Relaxed structures: ZnCdAt4

In ZnCdAt4, every At atom was replaced by Cl, Br or I. Each began in the structure of ZnCdAt4, and the atoms and the lattice relaxed within its symmetry.

ZnCdAt4 (P2221), relaxed in r2SCAN (our DFT code):
{"group": "P222_1", "cell": {"a": 6.607, "b": 12.259, "c": 6.566}, "sites": [["At", "2a", 0.247, 0, 0.5], ["At", "2b", 0.2322, 0.5, 0.5], ["At", "4e", 0.237, 0.2376, 0.9938], ["Cd", "2d", 0.5, 0.3686, 0.25], ["Zn", "2c", 0, 0.1182, 0.25]]}

ZnCdAt4 (P2221), relaxed in optB88-vdW (VASP):
{"group": "P222_1", "cell": {"a": 6.409, "b": 12.374, "c": 6.389}, "sites": [["At", "2a", 0.2642, 0, 0.5], ["At", "2b", 0.2141, 0.5, 0.5], ["At", "4e", 0.2382, 0.2385, 0.9759], ["Cd", "2d", 0.5, 0.3696, 0.25], ["Zn", "2c", 0, 0.1195, 0.25]]}

ZnCdCl4 (P2221), relaxed in PBEsol (our DFT code) (doubtful: two programs disagree under PBEsol):
{"group": "P222_1", "cell": {"a": 5.68, "b": 10.679, "c": 5.59}, "sites": [["Cd", "2d", 0.5, 0.3635, 0.25], ["Cl", "2a", 0.2297, 0, 0.5], ["Cl", "2b", 0.2504, 0.5, 0.5], ["Cl", "4e", 0.2328, 0.2319, 0.0095], ["Zn", "2c", 0, 0.1144, 0.25]]}

ZnCdCl4 (P2221), relaxed in optB88-vdW (CP2K):
{"group": "P222_1", "cell": {"a": 5.387, "b": 11.11, "c": 5.369}, "sites": [["Cd", "2d", 0.5, 0.3642, 0.25], ["Cl", "2a", 0.2595, 0, 0.5], ["Cl", "2b", 0.2216, 0.5, 0.5], ["Cl", "4e", 0.232, 0.2315, 0.9833], ["Zn", "2c", 0, 0.113, 0.25]]}

ZnCdBr4 (P2221), relaxed in PBEsol (our DFT code) (doubtful: two programs disagree under PBEsol):
{"group": "P222_1", "cell": {"a": 5.909, "b": 11.069, "c": 5.851}, "sites": [["Br", "2a", 0.2417, 0, 0.5], ["Br", "2b", 0.237, 0.5, 0.5], ["Br", "4e", 0.2337, 0.2345, 0.9977], ["Cd", "2d", 0.5, 0.3657, 0.25], ["Zn", "2c", 0, 0.116, 0.25]]}

ZnCdBr4 (P2221), relaxed in optB88-vdW (CP2K):
{"group": "P222_1", "cell": {"a": 5.81, "b": 11.374, "c": 5.709}, "sites": [["Br", "2a", 0.2564, 0, 0.5], ["Br", "2b", 0.2169, 0.5, 0.5], ["Br", "4e", 0.2349, 0.2362, 0.9776], ["Cd", "2d", 0.5, 0.3672, 0.25], ["Zn", "2c", 0, 0.12, 0.25]]}

ZnCdI4 (P2221), relaxed in PBEsol (our DFT code):
{"group": "P222_1", "cell": {"a": 6.283, "b": 11.85, "c": 6.253}, "sites": [["Cd", "2d", 0.5, 0.3681, 0.25], ["I", "2a", 0.2479, 0, 0.5], ["I", "2b", 0.2304, 0.5, 0.5], ["I", "4e", 0.2361, 0.2371, 0.9919], ["Zn", "2c", 0, 0.118, 0.25]]}

ZnCdI4 (P2221), relaxed in optB88-vdW (VASP):
{"group": "P222_1", "cell": {"a": 6.233, "b": 12.101, "c": 6.213}, "sites": [["Cd", "2d", 0.5, 0.3686, 0.25], ["I", "2a", 0.2595, 0, 0.5], ["I", "2b", 0.2191, 0.5, 0.5], ["I", "4e", 0.2369, 0.2373, 0.9811], ["Zn", "2c", 0, 0.1181, 0.25]]}

ZnCdI4 (P2221), held on the lattice of ZnCdAt4, relaxed in r2SCAN (our DFT code):
{"group": "P222_1", "cell": {"a": 6.604, "b": 12.254, "c": 6.572}, "sites": [["Cd", "2d", 0.5, 0.367, 0.25], ["I", "2a", 0.2264, 0, 0.5], ["I", "2b", 0.2542, 0.5, 0.5], ["I", "4e", 0.2371, 0.2356, 0.015], ["Zn", "2c", 0, 0.1169, 0.25]]}

ZnCdI4 (P2221), held on the lattice of ZnCdAt4, relaxed in PBEsol (our DFT code):
{"group": "P222_1", "cell": {"a": 6.382, "b": 12.151, "c": 6.362}, "sites": [["Cd", "2d", 0.5, 0.3676, 0.25], ["I", "2a", 0.2375, 0, 0.5], ["I", "2b", 0.2425, 0.5, 0.5], ["I", "4e", 0.2372, 0.2363, 0.0031], ["Zn", "2c", 0, 0.1175, 0.25]]}

ZnCdI4 (P2221), held on the lattice of ZnCdAt4, relaxed in optB88-vdW (CP2K):
{"group": "P222_1", "cell": {"a": 6.507, "b": 12.4, "c": 6.475}, "sites": [["Cd", "2d", 0.5, 0.3681, 0.25], ["I", "2a", 0.2419, 0, 0.5], ["I", "2b", 0.2361, 0.5, 0.5], ["I", "4e", 0.2371, 0.2373, 0.997], ["Zn", "2c", 0, 0.1192, 0.25]]}
